Relaxed crystal structures

Ba3Ta2Nb4Si4O26 (Cm), relaxed in r2SCAN:
{"group": "Cm", "cell": {"a": 9.024, "b": 15.636, "c": 7.796, "beta": 89.95}, "sites": [["Ba", "2a", 0.6025, 0, 0.5], ["Ba", "4b", 0.6993, 0.3012, 0.4994], ["Nb", "2a", 0.2408, 0, 0.2288], ["Nb", "4b", 0.8812, 0.1196, 0.2341], ["Nb", "2a", 0.2355, 0, 0.742], ["Ta", "4b", 0.8813, 0.1187, 0.7467], ["Si", "4b", 0.0004, 0.3336, 0.2099], ["Si", "4b", 0, 0.3335, 0.7985], ["O", "4b", -0.0001, 0.3342, 0.0043], ["O", "2a", 0.2827, 0, 0.0011], ["O", "4b", 0.8606, 0.1394, 0.0027], ["O", "2a", 0.2248, 0, 0.5045], ["O", "4b", 0.888, 0.1134, 0.5044], ["O", "2a", 0.8233, 0, 0.2369], ["O", "4b", 0.0897, 0.0887, 0.2351], ["O", "2a", 0.8208, 0, 0.7709], ["O", "4b", 0.0899, 0.0897, 0.7721], ["O", "4b", 0.3964, 0.0911, 0.2889], ["O", "4b", 0.6652, 0.1522, 0.2884], ["O", "4b", 0.9394, 0.244, 0.2879], ["O", "4b", 0.3981, 0.0914, 0.7179], ["O", "4b", 0.6655, 0.1535, 0.7211], ["O", "4b", 0.9384, 0.244, 0.7216]]}

Ba3Nb6Si4O26 (P31m), relaxed in r2SCANh:
{"group": "P31m", "cell": {"a": 8.999, "c": 7.812}, "sites": [["Ba", "3c", 0.6009, 0, 0.5], ["Nb", "3c", 0.2396, 0, 0.2283], ["Nb", "3c", 0.2361, 0, 0.7414], ["Si", "2b", "1/3", "2/3", 0.2095], ["Si", "2b", "1/3", "2/3", 0.7995], ["O", "2b", "1/3", "2/3", 0.0048], ["O", "3c", 0.28, 0, 0.0024], ["O", "3c", 0.2267, 0, 0.5058], ["O", "3c", 0.8225, 0, 0.2371], ["O", "3c", 0.8205, 0, 0.7713], ["O", "6d", 0.4872, 0.1825, 0.2878], ["O", "6d", 0.4887, 0.1822, 0.721]]}

Ba3TaNb5Si4O26 (Cm), relaxed in r2SCAN:
{"group": "Cm", "cell": {"a": 9.026, "b": 15.627, "c": 7.809, "beta": 90.05}, "sites": [["Ba", "2a", 0.6015, 0, 0.4995], ["Ba", "4b", 0.6987, 0.3009, 0.5002], ["Nb", "2a", 0.2383, 0, 0.2342], ["Nb", "4b", 0.8793, 0.12, 0.229], ["Ta", "2a", 0.2377, 0, 0.7468], ["Nb", "4b", 0.8821, 0.1179, 0.742], ["Si", "4b", -0.0003, 0.333, 0.2099], ["Si", "4b", 0.0001, 0.3331, 0.7989], ["O", "4b", 0.0003, 0.3325, 0.0046], ["O", "2a", 0.2776, 0, 0.0033], ["O", "4b", 0.8594, 0.1407, 0.0017], ["O", "2a", 0.2265, 0, 0.505], ["O", "4b", 0.8865, 0.1121, 0.5051], ["O", "2a", 0.8218, 0, 0.2349], ["O", "4b", 0.0879, 0.0888, 0.2367], ["O", "2a", 0.8202, 0, 0.773], ["O", "4b", 0.0897, 0.0897, 0.7716], ["O", "4b", 0.396, 0.0915, 0.2878], ["O", "4b", 0.6647, 0.1526, 0.2885], ["O", "4b", 0.9386, 0.2435, 0.289], ["O", "4b", 0.3971, 0.0907, 0.7227], ["O", "4b", 0.6639, 0.153, 0.7195], ["O", "4b", 0.9373, 0.2446, 0.7189]]}

NaNbSiO5 (Pnma), relaxed in r2SCAN:
{"group": "Pnma", "cell": {"a": 7.703, "b": 6.607, "c": 7.859}, "sites": [["Na", "4b", 0.5, 0, 0], ["Nb", "4c", 0.1669, 0.25, 0.2173], ["Si", "4c", 0.8744, 0.25, 0.8915], ["O", "4c", 0.7122, 0.25, 0.0261], ["O", "4c", 0.0566, 0.25, 0.9978], ["O", "8d", 0.1359, 0.5494, 0.2284], ["O", "4c", 0.3973, 0.25, 0.1695]]}

NaNbSiO5 (Pna21), relaxed in r2SCAN:
{"group": "Pna2_1", "cell": {"a": 12.976, "b": 6.414, "c": 10.838}, "sites": [["Na", "4a", 0.3358, 0.8109, 0.675], ["Na", "4a", 0.1067, 0.7746, 0.862], ["Nb", "4a", 0.385, 0.531, -0.0591], ["Nb", "4a", 0.2227, 0.2944, 0.7101], ["Si", "4a", 0.4747, 0.3316, 0.6779], ["Si", "4a", 0.1878, 0.5327, 0.4398], ["O", "4a", 0.469, 0.5253, 0.7737], ["O", "4a", 0.4892, 0.4175, 0.5354], ["O", "4a", 0.3693, 0.1963, 0.6803], ["O", "4a", 0.5739, 0.183, 0.7106], ["O", "4a", 0.2449, 1.002, 0.3246], ["O", "4a", 0.1988, 0.0612, 0.5772], ["O", "4a", 0.1228, 0.3319, 0.3955], ["O", "4a", 0.1114, 0.7318, 0.4474], ["O", "4a", 0.2794, 0.5671, 0.3382], ["O", "4a", 0.2406, 0.5002, 0.5743]]}
